Relaxed crystal structures

VOF3 (P21/c), relaxed in r2SCAN+rVV10:
{"group": "P2_1/c", "cell": {"a": 5.484, "b": 4.991, "c": 9.255, "beta": 91.19}, "sites": [["V", "4e", 0.1745, 0.0836, 0.3758], ["O", "4e", 0.3029, 0.1664, 0.9406], ["F", "4e", 0.0478, 0.2066, 0.2102], ["F", "4e", 0.1537, 0.6365, 0.0458], ["F", "4e", 0.4105, 0.6105, 0.8146]]}

LiVF3 (Fddd), relaxed in r2SCAN+rVV10:
{"group": "Fddd", "origin": 2, "cell": {"a": 6.06, "b": 8, "c": 17.601}, "sites": [["Li", "16g", 0.125, 0.125, 0.0486], ["V", "16g", 0.125, 0.125, 0.7013], ["F", "16e", 0.8873, 0.125, 0.125], ["F", "32h", 0.6256, 0.3804, 0.031]]}

Li2V3F8 (F222), relaxed in r2SCAN+rVV10:
{"group": "F222", "cell": {"a": 5.751, "b": 8.892, "c": 11.869}, "sites": [["Li", "8f", 0, 0.3519, 0], ["V", "8g", 0, 0, 0.1251], ["V", "4c", 0.25, 0.25, 0.25], ["F", "8e", 0.2599, 0, 0], ["F", "16k", 1.0082, 0.2321, 0.1228], ["F", "8i", 0.25, 0.0159, 0.25]]}

LiVF3 (R32), relaxed in r2SCAN+rVV10:
{"group": "R32", "cell": {"a": 5.13, "c": 13.739}, "sites": [["V", "6c", 0, 0, 0.0945], ["Li", "6c", 0, 0, 0.3989], ["F", "9d", 0.321, 0, 0], ["F", "9e", 0.6971, 0, 0.5]]}

LiVF3 (P21/c), relaxed in r2SCAN+rVV10:
{"group": "P2_1/n", "cell": {"a": 5.088, "b": 5.31, "c": 7.582, "beta": 91.71}, "sites": [["V", "4e", 0.7495, 0.0463, 0.1007], ["Li", "4e", 0.7533, 0.483, 0.8782], ["F", "4e", 0.6088, 0.1245, 0.8452], ["F", "4e", 0.5976, 0.3972, 0.1629], ["F", "4e", 0.0593, 0.2571, 0.0041]]}

LiVF3 (Pnc2), relaxed in r2SCAN+rVV10:
{"group": "Pnc2", "cell": {"a": 5.325, "b": 7.423, "c": 5.164}, "sites": [["V", "4c", 0.7889, 0.1021, 0.753], ["Li", "4c", 0.7126, 0.8888, 0.2509], ["F", "4c", 0.8517, 0.8452, 0.6005], ["F", "4c", 0.6428, 0.1565, 0.394], ["F", "2a", 0, 0, 0.0661], ["F", "2b", 0.5, 0, 0.9612]]}

LiVF3 (R32), relaxed in r2SCAN:
{"group": "R32", "cell": {"a": 5.152, "c": 13.85}, "sites": [["V", "6c", 0, 0, 0.0946], ["Li", "6c", 0, 0, 0.3988], ["F", "9d", 0.3188, 0, 0], ["F", "9e", 0.696, 0, 0.5]]}
